Relaxed surfaces of Sn2TeSb (R-3m)

Miller indices refer to the conventional cell with roughly a = 8.5 Å, c = 47.4 Å. A slab's termination, or an adsorbate's site, needn't be the most stable one. Unless it was free, the lattice is the bulk crystal's, which may come from another functional.

A (0001) slab (8 Sb, 16 Sn and 8 Te atoms), relaxed in RPBE:
32
Lattice="8.5037 0 0 -4.2519 7.3644 0 0 0 27.7496" pbc="T T F"
Sb 0 0 6.879
Te 4.252 0 7.147
Te -2.125 3.682 7.147
Te 2.125 3.682 7.147
Sn 0 2.304 8.658
Sn -2.256 6.212 8.658
Sn 2.256 6.212 8.658
Sn 4.252 2.455 8.824
Sb 2.105 1.215 11.091
Sb 6.399 1.215 11.091
Te 0 4.91 11.094
Sb 4.252 4.934 11.091
Sn 0 0 12.688
Sn 4.252 0.035 12.716
Sn 2.157 3.665 12.716
Sn 6.347 3.665 12.716
Sn 0 2.419 15.034
Sn -2.157 6.155 15.034
Sn 2.157 6.155 15.034
Sn 4.252 2.455 15.062
Sb 2.147 1.24 16.658
Sb 6.356 1.24 16.658
Te 0 4.91 16.656
Sb 4.252 4.885 16.658
Sn 0 0 18.925
Sn 4.252 0.151 19.092
Sn 2.256 3.607 19.092
Sn 6.247 3.607 19.092
Te 0 2.455 20.603
Te -2.125 6.137 20.603
Te 2.125 6.137 20.603
Sb 4.252 2.455 20.871

A (0001) slab with CO added as an adsorbate (1 C, 1 O, 8 Sb, 16 Sn and 8 Te atoms), relaxed in RPBE with the first 24 atoms held:
34
Lattice="8.5037 0 0 -4.2519 7.3644 0 0 0 27.7496" pbc="T T F"
Sb 0 0 5.629
Te 4.252 0 5.897
Te -2.125 3.682 5.897
Te 2.125 3.682 5.897
Sn 0 2.304 7.408
Sn -2.256 6.212 7.408
Sn 2.256 6.212 7.408
Sn 4.252 2.455 7.574
Sb 2.105 1.215 9.841
Sb 6.399 1.215 9.841
Te 0 4.91 9.844
Sb 4.252 4.934 9.841
Sn 0 0 11.438
Sn 4.252 0.035 11.466
Sn 2.157 3.665 11.466
Sn 6.347 3.665 11.466
Sn 0 2.419 13.784
Sn 4.252 2.455 13.812
Sn -2.157 6.155 13.784
Sn 2.157 6.155 13.784
Sb 2.147 1.24 15.408
Sb 6.356 1.24 15.408
Te 0 4.91 15.406
Sb 4.252 4.885 15.408
Sn 0 0.002 17.692
Sn 4.252 0.154 17.852
Sn 2.258 3.604 17.852
Sn 6.245 3.604 17.852
Te 0 2.459 19.367
Te -2.123 6.134 19.365
Te 2.122 6.135 19.365
Sb 4.251 2.455 19.631
C -0.031 6.153 23.757
O -0.045 7.291 23.806

A (0001) slab with CO2H added as an adsorbate (1 C, 1 H, 2 O, 8 Sb, 16 Sn and 8 Te atoms), relaxed in RPBE with the first 24 atoms held:
36
Lattice="8.5037 0 0 -4.2519 7.3644 0 0 0 27.7496" pbc="T T F"
Sb 0 0 5.629
Te 4.252 0 5.897
Te -2.125 3.682 5.897
Te 2.125 3.682 5.897
Sn 0 2.304 7.408
Sn -2.256 6.212 7.408
Sn 2.256 6.212 7.408
Sn 4.252 2.455 7.574
Sb 2.105 1.215 9.841
Sb 6.399 1.215 9.841
Te 0 4.91 9.844
Sb 4.252 4.934 9.841
Sn 0 0 11.438
Sn 4.252 0.035 11.466
Sn 2.157 3.665 11.466
Sn 6.347 3.665 11.466
Sn 0 2.419 13.784
Sn 4.252 2.455 13.812
Sn -2.157 6.155 13.784
Sn 2.157 6.155 13.784
Sb 2.147 1.24 15.408
Sb 6.356 1.24 15.408
Te 0 4.91 15.406
Sb 4.252 4.885 15.408
Sn 8.494 0.007 17.718
Sn -2.082 3.731 17.783
Sn 2.102 3.717 17.798
Sn 0.013 7.313 17.813
Sb 4.274 2.461 19.294
Te 0.002 2.456 19.435
Te 2.148 6.147 19.466
Te -2.151 6.156 19.465
H 5.298 4.072 21.519
C 4.21 2.488 21.595
O 3.609 1.645 22.204
O 4.882 3.498 22.196
